Relaxed surfaces of La3BiO (Pm-3m)

Miller indices refer to the conventional cell with roughly a = 5.1 Å. A slab's termination, or an adsorbate's site, needn't be the most stable one. Unless it was free, the lattice is the bulk crystal's, which may come from another functional.

A (311) slab (14 Bi, 42 La and 14 O atoms), relaxed in r2SCAN+rVV10:
70
Lattice="12.3598 0 0 -4.1199 13.6642 0 0 0 26.2897" pbc="T T F"
O 5.745 12.979 8.349
La 8.109 0.769 8.405
La 5.033 10.814 8.589
La 0.916 4.005 8.721
La -1.166 10.841 8.69
Bi 2.259 0.667 8.755
Bi 0.109 7.495 8.781
La 6.299 7.56 8.825
La 7.557 4.207 8.906
O 6.289 1.906 9.304
O 4.145 8.707 9.335
La 7.438 13.435 9.8
La 9.498 6.311 9.885
Bi 10.425 3.018 10.142
La 4.319 3.119 10.054
La 3.166 6.617 10.148
Bi 8.293 9.992 10.083
La 2.112 9.903 10.222
La 1.118 13.401 10.179
O 2.098 4.339 10.702
O -0.064 11.164 10.702
Bi 6.222 5.631 11.589
Bi 4.165 12.453 11.553
La 7.333 2.246 11.659
La 5.223 9.054 11.702
La 1.087 2.21 11.768
La 0.035 5.569 11.754
La -1.001 9.003 11.788
La -2.012 12.415 11.792
O 10.199 6.828 12.199
O 8.153 13.636 12.16
Bi 4.139 1.272 13.102
La 3.09 4.658 13.145
La 9.27 4.658 13.145
La 8.21 8.102 13.083
La 1.03 11.49 13.145
La 7.21 11.49 13.145
La 10.33 1.214 13.206
Bi 2.041 8.044 13.188
O 8.34 2.488 14.09
O 6.267 9.345 14.13
La 7.181 0.313 14.501
La 6.145 3.747 14.535
La 5.093 7.107 14.521
La 4.072 10.565 14.498
La 0.957 0.262 14.588
La -1.153 7.071 14.631
Bi -0.042 3.686 14.701
Bi -2.105 10.527 14.737
O 4.082 4.977 15.588
O 2.124 11.817 15.588
La 3.014 2.7 16.141
Bi 8.115 6.298 16.147
La 0.942 9.58 16.111
La -0.052 13.078 16.068
La 1.861 6.198 16.235
Bi 6.127 12.989 16.207
La 9.042 3.006 16.405
La 6.982 9.546 16.49
O 2.035 0.61 16.954
O -0.109 7.411 16.986
La -1.377 5.11 17.383
La -0.119 1.756 17.464
Bi 6.071 1.821 17.509
Bi 3.921 8.649 17.535
La 5.264 5.312 17.569
La 3.226 12.14 17.6
La -2.973 12.167 17.701
La -1.929 8.548 17.885
O 8.675 10.002 17.94

A (221) slab (14 Bi, 42 La and 14 O atoms), relaxed in r2SCAN+rVV10:
70
Lattice="7.1359 0 0 0 21.4078 0 0 0 27.4137" pbc="T T F"
La 0 20.636 7.498
Bi 3.568 20.12 7.961
La 1.69 17.176 8.612
La 5.446 17.176 8.612
O 0 1.06 8.652
La 1.733 6.572 8.849
La 5.403 6.572 8.849
O 3.568 11.954 9.082
La 0 3.441 9.378
Bi 0 14.225 9.399
La 3.568 14.193 9.406
Bi 3.568 3.66 9.582
La 1.776 10.926 10.046
La 5.359 10.926 10.046
O 3.568 16.748 10.178
La 1.801 0.646 10.362
La 5.335 0.646 10.362
O 0 5.814 10.392
Bi 0 19.098 11.019
La 3.568 19.051 11.248
Bi 3.568 8.246 11.299
La 0 8.156 11.551
O 0 10.71 11.797
La 1.757 16.183 11.926
La 5.379 16.183 11.926
O 3.568 0.086 12.049
La 1.79 5.344 12.15
La 5.346 5.344 12.15
Bi 3.568 13.105 12.617
La 0 13.027 12.721
Bi 0 2.387 12.848
La 3.568 2.403 13.008
O 0 15.389 13.539
La 1.784 10.109 13.707
La 5.352 10.109 13.707
La 1.784 20.813 13.707
La 5.352 20.813 13.707
O 3.568 4.829 13.874
La 0 17.815 14.406
Bi 3.568 17.831 14.566
La 3.568 7.192 14.693
Bi 0 7.114 14.797
La 1.778 14.874 15.264
La 5.358 14.874 15.264
O 0 20.133 15.364
La 1.811 4.035 15.488
La 5.325 4.035 15.488
O 3.568 9.509 15.617
La 3.568 12.062 15.863
Bi 0 11.972 16.115
La 0 1.167 16.166
Bi 3.568 1.12 16.395
O 3.568 14.404 17.021
La 1.767 19.572 17.052
La 5.369 19.572 17.052
O 0 3.471 17.236
La 1.792 9.293 17.368
La 5.344 9.293 17.368
Bi 0 16.558 17.831
La 0 6.025 18.008
Bi 3.568 5.993 18.015
La 3.568 16.777 18.036
O 0 8.265 18.331
La 1.835 13.646 18.565
La 5.301 13.646 18.565
La 1.878 3.042 18.801
La 5.258 3.042 18.801
O 3.568 19.159 18.762
Bi 0 0.098 19.452
La 3.568 20.991 19.916

A (310) slab (14 Bi, 42 La and 14 O atoms), relaxed in r2SCAN+rVV10:
70
Lattice="10.0917 0 0 0 15.9564 0 0 0 26.8095" pbc="T T F"
La 0.049 14.421 8.027
Bi 0.021 6.251 8.146
O 2.183 14.006 8.251
La 2.896 11.836 8.45
La 2.373 3.904 8.725
La 7.723 3.905 8.713
La 7.179 11.911 8.727
La 5.242 9.319 9.251
O 7.697 9.588 9.313
La 10.089 9.671 9.271
O 2.665 9.692 9.403
Bi 10.087 1.587 9.457
Bi 5.044 1.93 9.529
La 2.913 15.342 10.033
La 2.48 7.314 10.25
La 7.138 15.334 10.162
La 7.688 7.271 10.305
O 2.535 4.8 10.885
O 7.561 4.77 10.88
Bi 10.001 12.798 10.909
Bi 4.983 12.767 11.106
La 5.053 4.939 11.157
La 0.006 4.77 11.287
La 2.462 10.429 11.824
La 7.604 10.427 11.834
La 2.494 2.446 11.993
La 7.594 2.411 11.954
O 2.515 15.928 12.41
Bi 5.046 8.128 12.488
O 7.591 15.882 12.527
La 10.088 15.911 12.467
Bi 0.024 8.01 12.584
La 5.035 15.932 12.816
La 2.541 5.615 13.402
La 7.587 5.555 13.407
La 7.539 13.524 13.392
La 2.493 13.602 13.417
La 10.081 11.194 13.994
Bi 5.07 3.159 14.226
Bi 0 3.041 14.321
O 2.545 11.244 14.282
La 5.042 11.215 14.342
O 7.561 11.198 14.4
La 7.54 8.724 14.817
La 2.548 8.758 14.855
La 2.559 0.743 14.976
La 7.508 0.74 14.986
La 5.051 6.4 15.522
La 0.007 6.23 15.653
Bi 10.029 14.359 15.703
O 2.515 6.399 15.929
O 7.581 6.369 15.925
Bi 4.955 14.328 15.901
La 2.642 3.899 16.504
La 7.526 3.855 16.56
La 2.092 11.792 16.647
La 7.959 11.784 16.776
Bi 10.09 9.24 17.281
O 7.711 1.478 17.407
Bi 5.041 9.583 17.352
La 5.043 1.499 17.539
O 2.652 1.581 17.497
La 0.196 1.85 17.558
La 2.677 7.264 18.097
La 7.419 7.266 18.084
La 2.133 15.215 18.083
La 7.942 15.29 18.36
O 7.228 13.12 18.558
Bi 5.067 4.919 18.663
La 5.095 12.705 18.782

A (211) slab (6 Bi, 18 La and 6 O atoms), relaxed in r2SCAN+rVV10 with the first 10 atoms held:
30
Lattice="7.1359 0 0 0 8.7397 0 0 0 26.9698" pbc="T T F"
O 0 1.457 11.94
Bi 0 5.826 11.94
La 3.568 5.826 11.94
La 1.784 0 12.97
La 5.352 0 12.97
La 0 2.913 14
Bi 3.568 2.913 14
O 3.568 7.283 14
La 1.784 5.826 15.03
La 5.352 5.826 15.03
La 3.568 2.778 7.97
Bi 0 3.196 7.985
O 0 7.212 8.358
La 1.834 5.955 8.762
La 5.302 5.955 8.762
La 0 0.314 9.669
O 3.568 4.358 9.735
Bi 3.568 0.06 9.912
La 1.823 3.004 11.059
La 5.313 3.004 11.059
O 0 4.406 16.139
Bi 0 8.712 16.118
La 3.568 8.735 16.067
La 1.859 2.878 17.1
La 5.277 2.878 17.1
Bi 3.568 5.776 18.136
O 3.568 1.513 18.241
La 0 5.711 18.242
La 1.867 8.624 18.964
La 5.269 8.624 18.964

A (221) slab (7 Bi, 21 La and 7 O atoms), relaxed in r2SCAN+rVV10 with the first 15 atoms held:
35
Lattice="7.1359 0 0 3.568 10.7039 0 0 0 26.5727" pbc="T T F"
Bi 3.568 8.325 11.184
La 7.136 8.325 11.184
O 3.568 0 12.025
La 1.784 5.352 12.025
La 5.352 5.352 12.025
La 3.568 2.379 12.866
Bi 7.136 2.379 12.866
O 3.568 4.757 13.707
La 5.352 10.109 13.707
La 8.92 10.109 13.707
La 3.568 7.136 14.548
Bi 7.136 7.136 14.548
La 1.784 4.163 15.389
La 5.352 4.163 15.389
O 3.568 9.515 15.389
La 3.568 9.996 7.358
Bi 7.136 9.378 7.922
O 7.136 1.033 8.633
La 5.158 6.549 8.732
La 9.114 6.549 8.732
La 7.136 3.441 9.43
Bi 3.568 3.574 9.462
O 7.136 5.931 10.212
La 1.787 0.586 10.327
La 5.348 0.586 10.327
La 7.136 1.296 16.071
Bi 3.568 1.215 16.182
O 7.136 3.705 17.154
La 5.332 9.067 17.159
La 8.94 9.067 17.159
Bi 3.568 5.882 17.925
La 7.136 5.916 18.189
O 7.136 8.16 18.225
La 1.73 2.738 18.646
La 5.406 2.738 18.646

A (311) slab (7 Bi, 21 La and 7 O atoms), relaxed in r2SCAN+rVV10 with the first 15 atoms held:
35
Lattice="7.1359 0 0 3.568 11.8336 0 0 0 25.529" pbc="T T F"
La 1.784 4.841 10.863
La 5.352 4.841 10.863
La 3.568 10.758 10.863
Bi 7.136 10.758 10.863
O 3.568 3.227 11.623
La 1.784 1.614 12.384
La 5.352 1.614 12.384
Bi 3.568 7.53 12.384
La 7.136 7.53 12.384
O 0 0 13.145
La 3.568 4.303 13.906
Bi 7.136 4.303 13.906
La 5.352 10.22 13.906
La 8.92 10.22 13.906
O 7.136 8.606 14.666
La 7.171 5.207 7.855
Bi 3.559 5.474 7.942
La 8.96 11.219 7.988
La 5.372 11.639 8.2
O 3.619 9.733 8.448
La 3.307 2.267 9.181
La 5.326 8.2 9.168
Bi 6.971 2.219 9.357
La 8.97 8.109 9.375
O 7.106 6.435 9.858
La 5.252 7.037 15.29
Bi 3.607 0.996 15.403
La 8.927 6.818 15.534
La 7.179 1.067 15.678
O 3.829 5.214 16.291
Bi 3.535 9.627 16.813
La 7.132 9.738 16.83
La 6.102 4.397 17.163
O 7.548 2.714 17.266
La 2.573 3.55 17.273

A (110) slab (8 Bi, 24 La and 8 O atoms), relaxed in r2SCAN+rVV10:
40
Lattice="7.1359 0 0 0 10.0917 0 0 0 29.9118" pbc="T T F"
La 1.761 7.569 7.988
La 5.375 7.569 7.988
La 3.568 0.194 9.496
La 3.568 4.852 9.496
O 3.568 2.523 9.642
O 3.568 7.569 9.586
Bi 0 5.067 9.655
Bi 0 10.071 9.655
La 1.763 2.523 11.35
La 5.373 2.523 11.35
La 1.757 7.569 11.368
La 5.379 7.569 11.368
Bi 3.568 0.009 13.102
Bi 3.568 5.036 13.102
La 0 -0.001 13.23
O 0 2.523 13.156
La 0 5.047 13.23
O 0 7.569 13.175
La 1.793 7.569 14.935
La 5.343 7.569 14.935
La 1.775 2.523 14.977
La 5.361 2.523 14.977
La 3.568 0.001 16.682
O 3.568 2.523 16.737
La 3.568 5.045 16.682
Bi 0 5.055 16.809
O 3.568 7.569 16.756
Bi 0 10.082 16.809
La 1.811 2.523 18.544
La 5.325 2.523 18.544
La 1.805 7.569 18.562
La 5.331 7.569 18.562
Bi 3.568 0.021 20.256
O 0 2.523 20.326
Bi 3.568 5.025 20.256
O 0 7.569 20.27
La 0 5.239 20.416
La 0 9.898 20.416
La 1.807 2.523 21.924
La 5.329 2.523 21.924
